Relaxed crystal structures

Mn11Pd21 (P4/mmm), relaxed in r2SCAN:
{"group": "P4/mmm", "cell": {"a": 7.974, "c": 7.47}, "sites": [["Mn", "1a", 0, 0, 0], ["Mn", "2e", 0, 0.5, 0.5], ["Mn", "4j", 0.2572, 0.2572, 0], ["Mn", "4k", 0.2473, 0.2473, 0.5], ["Pd", "1b", 0, 0, 0.5], ["Pd", "1c", 0.5, 0.5, 0], ["Pd", "1d", 0.5, 0.5, 0.5], ["Pd", "2f", 0, 0.5, 0], ["Pd", "8s", 0.249, 0, 0.247], ["Pd", "8t", 0.2469, 0.5, 0.258]]}

MnPd4I (I4/mmm), relaxed in r2SCAN:
{"group": "I4/mmm", "cell": {"a": 3.973, "c": 28.554}, "sites": [["Pd", "4c", 0, 0.5, 0], ["Mn", "4e", 0, 0, 0.067], ["Pd", "4e", 0, 0, 0.4347], ["Pd", "8g", 0, 0.5, 0.1326], ["I", "4e", 0, 0, 0.2017]]}

Mn2Pd7I (I4/mmm), relaxed in r2SCAN:
{"group": "I4/mmm", "cell": {"a": 3.962, "c": 43.96}, "sites": [["Pd", "4c", 0, 0.5, 0], ["Mn", "4e", 0, 0, 0.0432], ["Pd", "4e", 0, 0, 0.4565], ["Pd", "8g", 0, 0.5, 0.0869], ["Pd", "4e", 0, 0, 0.1303], ["Mn", "4e", 0, 0, 0.3694], ["Pd", "8g", 0, 0.5, 0.1734], ["I", "4e", 0, 0, 0.2167]]}

Mn2Pd9I (P-4m2), relaxed in r2SCAN:
{"group": "P-4m2", "cell": {"a": 3.943, "c": 25.846}, "sites": [["Pd", "2g", 0, 0.5, 0.0002], ["Mn", "2e", 0, 0, 0.0739], ["Pd", "2f", 0.5, 0.5, 0.0743], ["Pd", "2g", 0, 0.5, 0.1482], ["Pd", "2g", 0, 0.5, 0.8507], ["Pd", "2e", 0, 0, 0.223], ["Mn", "2f", 0.5, 0.5, 0.2234], ["Pd", "2g", 0, 0.5, 0.298], ["Pd", "2g", 0, 0.5, 0.7045], ["Pd", "2e", 0, 0, 0.3724], ["Pd", "2f", 0.5, 0.5, 0.3738], ["I", "2g", 0, 0.5, 0.4464]]}

Mn2Pd5I (P-4m2), relaxed in r2SCAN:
{"group": "P-4m2", "cell": {"a": 3.952, "c": 18.791}, "sites": [["Pd", "2g", 0, 0.5, -0.0003], ["Mn", "2e", 0, 0, 0.1014], ["Pd", "2f", 0.5, 0.5, 0.1019], ["Pd", "2g", 0, 0.5, 0.2053], ["Pd", "2g", 0, 0.5, 0.797], ["Pd", "2e", 0, 0, 0.3083], ["Mn", "2f", 0.5, 0.5, 0.3018], ["I", "2g", 0, 0.5, 0.414]]}

Mn5NiPd20I2 (P4mm), relaxed in r2SCAN:
{"group": "P4mm", "cell": {"a": 3.924, "c": 29.868}, "sites": [["I", "1b", 0.5, 0.5, 0.0488], ["Pd", "2c", 0.5, 0, 0.1136], ["Mn", "1a", 0, 0, 0.1774], ["Pd", "1b", 0.5, 0.5, 0.1779], ["Pd", "2c", 0.5, 0, 0.2426], ["Mn", "1b", 0.5, 0.5, 0.3078], ["Pd", "1a", 0, 0, 0.3073], ["Pd", "2c", 0.5, 0, 0.3721], ["Mn", "1b", 0.5, 0.5, 0.4368], ["Pd", "1a", 0, 0, 0.4369], ["Pd", "2c", 0.5, 0, 0.5017], ["Mn", "1a", 0, 0, 0.5672], ["Pd", "1b", 0.5, 0.5, 0.5669], ["Pd", "2c", 0.5, 0, 0.6321], ["Mn", "1a", 0, 0, 0.6969], ["Pd", "1b", 0.5, 0.5, 0.6972], ["Pd", "2c", 0.5, 0, 0.762], ["Ni", "1b", 0.5, 0.5, 0.8228], ["Pd", "1a", 0, 0, 0.8247], ["Pd", "2c", 0.5, 0, 0.8861], ["I", "1a", 0, 0, 0.9509]]}

Mn2Pd9Br (P-4m2), relaxed in r2SCAN:
{"group": "P-4m2", "cell": {"a": 3.918, "c": 25.586}, "sites": [["Pd", "2g", 0, 0.5, 0.0002], ["Mn", "2e", 0, 0, 0.0753], ["Pd", "2f", 0.5, 0.5, 0.0758], ["Pd", "2g", 0, 0.5, 0.1511], ["Pd", "2g", 0, 0.5, 0.8478], ["Pd", "2e", 0, 0, 0.2273], ["Mn", "2f", 0.5, 0.5, 0.2278], ["Pd", "2g", 0, 0.5, 0.304], ["Pd", "2g", 0, 0.5, 0.6989], ["Pd", "2e", 0, 0, 0.3784], ["Pd", "2f", 0.5, 0.5, 0.3811], ["Br", "2g", 0, 0.5, 0.4496]]}

Mn10RhPd33I2 (Amm2), relaxed in r2SCAN:
{"group": "Amm2", "cell": {"a": 3.936, "b": 3.907, "c": 94.623}, "sites": [["I", "2a", 0, 0, 0.015], ["Pd", "2b", 0.5, 0, 0.0357], ["Pd", "2a", 0, 0, 0.5357], ["Pd", "2a", 0, 0, 0.056], ["Mn", "2b", 0.5, 0, 0.5558], ["Pd", "2b", 0.5, 0, 0.0764], ["Pd", "2a", 0, 0, 0.5764], ["Mn", "2a", 0, 0, 0.097], ["Pd", "2b", 0.5, 0, 0.5968], ["Pd", "2b", 0.5, 0, 0.1174], ["Pd", "2a", 0, 0, 0.6174], ["Mn", "2a", 0, 0, 0.1377], ["Pd", "2b", 0.5, 0, 0.6379], ["Pd", "2b", 0.5, 0, 0.1584], ["Pd", "2a", 0, 0, 0.6583], ["Pd", "2a", 0, 0, 0.1788], ["Mn", "2b", 0.5, 0, 0.6789], ["Pd", "2b", 0.5, 0, 0.1993], ["Pd", "2a", 0, 0, 0.6993], ["Pd", "2a", 0, 0, 0.2198], ["Mn", "2b", 0.5, 0, 0.7197], ["Pd", "2b", 0.5, 0, 0.2403], ["Pd", "2a", 0, 0, 0.7403], ["Mn", "2a", 0, 0, 0.2609], ["Pd", "2b", 0.5, 0, 0.7608], ["Pd", "2b", 0.5, 0, 0.2813], ["Pd", "2a", 0, 0, 0.7813], ["Mn", "2a", 0, 0, 0.3016], ["Pd", "2b", 0.5, 0, 0.8018], ["Pd", "2b", 0.5, 0, 0.3222], ["Pd", "2a", 0, 0, 0.8222], ["Pd", "2a", 0, 0, 0.3427], ["Mn", "2b", 0.5, 0, 0.8428], ["Pd", "2b", 0.5, 0, 0.3632], ["Pd", "2a", 0, 0, 0.8632], ["Pd", "2a", 0, 0, 0.3837], ["Mn", "2b", 0.5, 0, 0.8836], ["Pd", "2b", 0.5, 0, 0.404], ["Pd", "2a", 0, 0, 0.9043], ["Mn", "2a", 0, 0, 0.4248], ["Pd", "2b", 0.5, 0, 0.9246], ["Pd", "2b", 0.5, 0, 0.4454], ["Pd", "2a", 0, 0, 0.9448], ["Pd", "2a", 0, 0, 0.4657], ["Rh", "2b", 0.5, 0, 0.9656], ["I", "2b", 0.5, 0, 0.4847]]}
